Relaxed structures: Fm-3m Ir(100) on I41/a CaMoO4(001)

4 cells of Ir(100) on 1 of CaMoO4(001), with [01-1] along [100]; the film is strained by −3.9% and −3.9% in the plane and +2.9% along its normal. The learned potential PET-MAD placed the film on the substrate, for up to three pairs of terminations. DFT then relaxed up to 6 Å on each side of the interface, with the rest of the substrate held and the rest of the film rigid, and the same atoms of each slab alone.

The interface (Ca7Ir28Mo7O28), relaxed in r2SCAN+rVV10:
70
Lattice="5.2092 0 0 0 5.2092 0 0 0 46.08" pbc="T T F"
O 4.327 1.164 6.808
O 0.876 4.057 6.806
Mo 5.205 0.004 7.781
Ca 2.602 2.605 7.834
O 1.283 0.893 8.685
O 3.923 4.317 8.684
O 3.955 1.758 9.62
O 1.255 3.451 9.623
Ca 2.603 0 10.558
Mo 0 2.604 10.562
O 0.802 1.357 11.534
O 4.406 3.852 11.534
O 3.404 1.343 12.443
O 1.805 3.866 12.443
Ca 0 0 13.411
Mo 2.605 2.605 13.411
O 1.343 1.805 14.379
O 3.866 3.404 14.379
O 3.866 0.799 15.27
O 1.343 4.41 15.27
Mo 2.605 0 16.237
Ca 0 2.605 16.237
O 1.805 1.262 17.206
O 3.404 3.947 17.206
O 4.41 1.262 18.096
O 0.799 3.947 18.096
Mo 0 0 19.064
Ca 2.605 2.605 19.064
O 1.262 0.799 20.032
O 3.947 4.41 20.032
O 3.925 1.785 20.915
O 1.31 3.405 20.927
Mo 0.012 2.588 21.83
Ca 2.612 5.189 21.941
O 0.771 1.334 22.824
O 4.449 3.851 22.79
O 3.324 1.202 23.912
O 1.867 3.835 23.994
Ca 0.039 0.011 24.637
Mo 2.698 2.551 24.903
O 4.286 3.314 25.413
O 1.289 1.654 25.805
Ir 3.82 3.043 27.357
Ir 1.251 0.423 27.482
Ir 1.221 3.087 27.528
Ir 3.857 0.454 27.576
Ir 2.567 1.77 29.443
Ir 2.553 4.359 29.427
Ir 5.168 4.365 29.432
Ir 5.153 1.76 29.464
Ir 3.852 0.448 31.417
Ir 1.249 0.452 31.423
Ir 1.255 3.061 31.435
Ir 3.858 3.054 31.422
Ir 2.551 1.752 33.408
Ir 5.156 1.752 33.408
Ir 2.551 4.357 33.408
Ir 5.156 4.357 33.408
Ir 1.25 0.449 35.386
Ir 3.854 0.449 35.386
Ir 1.25 3.053 35.386
Ir 3.854 3.053 35.386
Ir 2.554 1.749 37.355
Ir 5.159 1.749 37.355
Ir 2.554 4.354 37.355
Ir 5.159 4.354 37.355
Ir 1.254 0.445 39.264
Ir 3.858 0.445 39.264
Ir 1.254 3.049 39.264
Ir 3.858 3.049 39.264

The strained slab of Fm-3m Ir(100) alone (Ir28), relaxed in r2SCAN+rVV10:
28
Lattice="5.2092 0 0 0 5.2092 0 0 0 25.6" pbc="T T F"
Ir 1.282 0.393 6.919
Ir 3.887 0.393 6.919
Ir 1.282 2.998 6.919
Ir 3.887 2.998 6.919
Ir 2.585 1.696 8.83
Ir 5.19 1.696 8.83
Ir 2.585 4.3 8.83
Ir 5.19 4.3 8.83
Ir 1.283 0.393 10.814
Ir 3.887 0.393 10.814
Ir 1.283 2.998 10.814
Ir 3.887 2.998 10.814
Ir 2.585 1.696 12.8
Ir 5.189 1.696 12.8
Ir 2.585 4.301 12.8
Ir 5.189 4.301 12.8
Ir 1.283 0.392 14.778
Ir 3.888 0.392 14.778
Ir 1.283 2.997 14.778
Ir 3.888 2.997 14.778
Ir 2.588 1.693 16.747
Ir 5.192 1.693 16.747
Ir 2.588 4.297 16.747
Ir 5.192 4.297 16.747
Ir 1.287 0.388 18.656
Ir 3.892 0.388 18.656
Ir 1.287 2.993 18.656
Ir 3.892 2.993 18.656
